Relaxed crystal structures

CsHgCl3 (P4/mmm), relaxed in HSE06:
{"group": "P4/mmm", "cell": {"a": 4.439, "c": 8.024}, "sites": [["Hg", "1a", 0, 0, 0], ["Cl", "1c", 0.5, 0.5, 0], ["Cl", "2g", 0, 0, 0.2936], ["Cs", "1d", 0.5, 0.5, 0.5]]}

CsHgCl3 (Pmm2), relaxed in HSE06:
{"group": "Pmm2", "cell": {"a": 4.443, "b": 7.976, "c": 4.719}, "sites": [["Hg", "1a", 0, 0, 0.05], ["Cl", "1c", 0.5, 0, 0.3794], ["Cl", "2g", 0, 0.2923, 0.9276], ["Cs", "1d", 0.5, 0.5, 0.4278]]}

Cs3Hg2Cl7 (Pmm2), relaxed in HSE06:
{"group": "Pmm2", "cell": {"a": 4.417, "b": 20.088, "c": 4.545}, "sites": [["Cs", "1c", 0.5, 0, 0.435], ["Cl", "2g", 0, 0.0838, 0.9355], ["Hg", "2g", 0, 0.2005, 0.0515], ["Cl", "2h", 0.5, 0.2006, 0.4012], ["Cl", "2g", 0, 0.3171, 0.9359], ["Cs", "2h", 0.5, 0.3972, 0.4353], ["Cl", "1b", 0, 0.5, 0.9255]]}

CsHgCl3 (P4/mbm), relaxed in HSE06:
{"group": "P4/mbm", "cell": {"a": 7.667, "c": 5.584}, "sites": [["Hg", "2d", 0, 0.5, 0], ["Cl", "4g", 0.2212, 0.7212, 0], ["Cl", "2c", 0, 0.5, 0.5], ["Cs", "2b", 0, 0, 0.5]]}

Cs3Hg2Cl7 (Amm2), relaxed in HSE06:
{"group": "Amm2", "cell": {"a": 20.05, "b": 6.231, "c": 6.423}, "sites": [["Cs", "2a", 0, 0, 0.5], ["Cl", "4c", 0.0838, 0, -0.0003], ["Hg", "4c", 0.2005, 0, 0.0773], ["Cl", "4c", 0.2006, 0, 0.4847], ["Cl", "4c", 0.3172, 0, 0.0008], ["Cs", "4c", 0.3969, 0, 0.497], ["Cl", "2b", 0.5, 0, 0.9786]]}

CsHg2Cl3 (P4/mmm), relaxed in HSE06:
{"group": "P4/mmm", "cell": {"a": 4.543, "c": 10.795}, "sites": [["Hg", "2g", 0, 0, 0.1168], ["Cl", "1c", 0.5, 0.5, 0], ["Cl", "2g", 0, 0, 0.3415], ["Cs", "1d", 0.5, 0.5, 0.5]]}

CsAgCl2 (Cmcm), relaxed in HSE06:
{"group": "Cmcm", "cell": {"a": 4.436, "b": 19.491, "c": 5.746}, "sites": [["Ag", "4c", 0, 0.2986, 0.25], ["Cl", "4c", 0, 0.4291, 0.25], ["Cl", "4c", 0, 0.724, 0.25], ["Cs", "4c", 0, 0.0837, 0.25]]}
